Relaxed structures from a DFT study of the aqueous cleavage of the Si-Si bond of SiHF2-SiH3 (a cluster model of silicon) by F⁻; 3 further explicit waters

They can include metastable forms and fragments. Learned potentials proposed many of the starting structures.

The reactants' complex (3 F, 10 H, 3 O and 2 Si atoms, charge -1, singlet), relaxed in B3LYP-D4 in a continuum of water:
18
pbc="F F F"
F -1.576 2.116 2.047
Si -0.233 1.646 1.238
F 0.92 2.457 2.08
Si 0.121 -0.619 1.69
F -0.075 0.163 -2.162
O 1.865 0.836 -0.567
O -1.989 0.444 -0.449
O 0.255 -2.404 -2.382
H -0.274 2.334 -0.054
H 0.182 -1.463 0.478
H -0.991 -1.105 2.551
H 1.391 -0.771 2.449
H 1.164 0.557 -1.222
H 2.442 0.063 -0.472
H -2.394 -0.423 -0.302
H -1.297 0.296 -1.159
H 0.127 -1.417 -2.296
H 0.362 -2.712 -1.47

The products' complex (3 F, 10 H, 3 O and 2 Si atoms, charge -1, singlet), relaxed in B3LYP-D4 in a continuum of water:
18
pbc="F F F"
F 0.186 -2.962 1.595
Si 1.013 -1.498 1.269
F 1.886 0.017 1.042
Si -2.604 0.148 -0.281
F 0.07 -0.721 2.38
O 0.486 -1.518 -0.302
O 1.075 2.348 -0.018
O 0.968 0.545 -2.127
H 2.284 -2.102 1.725
H -3.93 0.815 -0.343
H -1.63 1.075 0.342
H -2.723 -1.086 0.531
H -2.173 -0.19 -1.658
H 0.738 -0.77 -0.888
H 0.164 2.532 0.257
H 1.336 1.551 0.497
H 1.849 0.515 -2.528
H 1.005 1.301 -1.494

An intermediate (3 F, 10 H, 3 O and 2 Si atoms, charge -1, singlet), relaxed in B3LYP-D4 in a continuum of water:
18
pbc="F F F"
F 2.741 -1.42 0.374
Si 1.493 -0.574 1.233
F 0.431 -1.82 0.911
Si 1.63 1.192 -0.319
F 0.195 0.243 2.121
O -1.986 0.388 -1.651
O -2.234 0.756 1.06
O -0.574 -2.005 -1.771
H 2.242 -0.705 2.505
H 2.888 1.96 -0.085
H 0.508 2.168 -0.245
H 1.697 0.686 -1.718
H -1.484 1.145 -1.989
H -1.059 -1.148 -1.764
H -2.844 0.093 1.418
H -2.074 0.554 -0.68
H -1.366 0.553 1.476
H -0.203 -2.067 -0.875

An intermediate (3 F, 10 H, 3 O and 2 Si atoms, charge -1, singlet), relaxed in B3LYP-D4 in a continuum of water:
18
pbc="F F F"
F 0.473 0.002 -1.09
Si 0.958 0.566 0.515
F 1.356 0.865 2.163
Si 1.072 2.842 -0.204
F -0.695 0.601 0.93
O -1.632 -2.597 0.536
O -1.986 -0.935 -1.601
O 0.736 -1.456 1.108
H 2.362 0.103 0.229
H -0.066 3.276 -1.08
H 1.107 3.864 0.893
H 2.297 3.137 -1.02
H -1.949 -1.376 -2.463
H -2.303 -2.403 1.209
H -1.886 -2.049 -0.25
H -1.092 -0.539 -1.475
H 1.398 -2.02 0.679
H -0.149 -1.881 0.921

An intermediate (3 F, 10 H, 3 O and 2 Si atoms, charge -1, singlet), relaxed in B3LYP-D4 in a continuum of water:
18
pbc="F F F"
F 0.718 0.779 3.11
Si -0.92 0.661 2.677
F -2.514 0.504 2.116
Si 0.641 -0.766 -3.046
F -1.112 -0.637 3.661
O 2.018 0.111 0.258
O -0.401 0.31 1.071
O -1.794 -0.174 -0.929
H -1.192 2.016 3.186
H 2.002 -0.543 -2.367
H 0.956 0.053 -4.294
H 0.981 -2.136 -3.623
H 2.507 0.948 0.308
H -1.1 -0.385 -1.65
H -1.044 0.098 0.249
H 0.585 0.256 0.793
H -2.307 -0.992 -0.821
H 1.977 -0.104 -0.698
